Relaxed crystal structures

Mo2Os7C (P-6m2), relaxed in r2SCAN:
{"group": "P-6m2", "cell": {"a": 2.777, "c": 20.146}, "sites": [["C", "1a", 0, 0, 0], ["Mo", "2h", "1/3", "2/3", 0.0704], ["Os", "2g", 0, 0, 0.1814], ["Os", "2h", "1/3", "2/3", 0.2876], ["Os", "2g", 0, 0, 0.3936], ["Os", "1d", "1/3", "2/3", 0.5]]}

Tc2Os7C (P-6m2), relaxed in r2SCAN:
{"group": "P-6m2", "cell": {"a": 2.761, "c": 19.97}, "sites": [["C", "1a", 0, 0, 0], ["Tc", "2h", "1/3", "2/3", 0.0692], ["Os", "2g", 0, 0, 0.1762], ["Os", "2h", "1/3", "2/3", 0.2848], ["Os", "2g", 0, 0, 0.3924], ["Os", "1d", "1/3", "2/3", 0.5]]}

Tc2Ir7C (P3m1), relaxed in r2SCAN:
{"group": "P3m1", "cell": {"a": 2.747, "c": 20.39}, "sites": [["C", "1a", 0, 0, 0], ["Tc", "1b", "1/3", "2/3", 0.0679], ["Ir", "1a", 0, 0, 0.1735], ["Ir", "1c", "2/3", "1/3", 0.2849], ["Ir", "1b", "1/3", "2/3", 0.3924], ["Ir", "1a", 0, 0, 0.5005], ["Ir", "1c", "2/3", "1/3", 0.609], ["Ir", "1b", "1/3", "2/3", 0.7164], ["Ir", "1a", 0, 0, 0.8269], ["Tc", "1b", "1/3", "2/3", 0.9323]]}

Tc2Os6IrC (P3m1), relaxed in r2SCAN:
{"group": "P3m1", "cell": {"a": 2.759, "c": 20.022}, "sites": [["C", "1a", 0, 0, 0], ["Tc", "1b", "1/3", "2/3", 0.0678], ["Ir", "1a", 0, 0, 0.1762], ["Os", "1b", "1/3", "2/3", 0.2875], ["Os", "1a", 0, 0, 0.393], ["Os", "1b", "1/3", "2/3", 0.5003], ["Os", "1a", 0, 0, 0.6081], ["Os", "1b", "1/3", "2/3", 0.7153], ["Os", "1a", 0, 0, 0.8235], ["Tc", "1b", "1/3", "2/3", 0.93]]}

TcRuOs7C (P3m1), relaxed in r2SCAN:
{"group": "P3m1", "cell": {"a": 2.756, "c": 19.974}, "sites": [["C", "1a", 0, 0, 0], ["Ru", "1b", "1/3", "2/3", 0.0685], ["Os", "1a", 0, 0, 0.1775], ["Os", "1b", "1/3", "2/3", 0.285], ["Os", "1a", 0, 0, 0.3923], ["Os", "1b", "1/3", "2/3", 0.5003], ["Os", "1a", 0, 0, 0.6079], ["Os", "1b", "1/3", "2/3", 0.7152], ["Os", "1a", 0, 0, 0.8235], ["Tc", "1b", "1/3", "2/3", 0.931]]}

Ni2Ir7C (P-3m1), relaxed in r2SCAN:
{"group": "P-3m1", "cell": {"a": 2.725, "c": 19.776}, "sites": [["C", "1a", 0, 0, 0], ["Ni", "2d", "1/3", "2/3", 0.0545], ["Ir", "2c", 0, 0, 0.1655], ["Ir", "2d", "1/3", "2/3", 0.7244], ["Ir", "2d", "1/3", "2/3", 0.3879], ["Ir", "1b", 0, 0, 0.5]]}

Mn2Os7C (P-6m2), relaxed in r2SCAN:
{"group": "P-6m2", "cell": {"a": 2.734, "c": 19.693}, "sites": [["C", "1a", 0, 0, 0], ["Mn", "2h", "1/3", "2/3", 0.0635], ["Os", "2g", 0, 0, 0.1718], ["Os", "2h", "1/3", "2/3", 0.2808], ["Os", "2g", 0, 0, 0.3899], ["Os", "1d", "1/3", "2/3", 0.5]]}

Tc2Os7C (P63/mmc), relaxed in r2SCAN:
{"group": "P6_3/mmc", "cell": {"a": 2.757, "c": 40.173}, "sites": [["C", "2a", 0, 0, 0], ["Tc", "4f", "1/3", "2/3", 0.0341], ["Os", "4f", "1/3", "2/3", 0.59], ["Os", "4f", "1/3", "2/3", 0.143], ["Os", "4f", "1/3", "2/3", 0.6962], ["Os", "2c", "1/3", "2/3", 0.25]]}
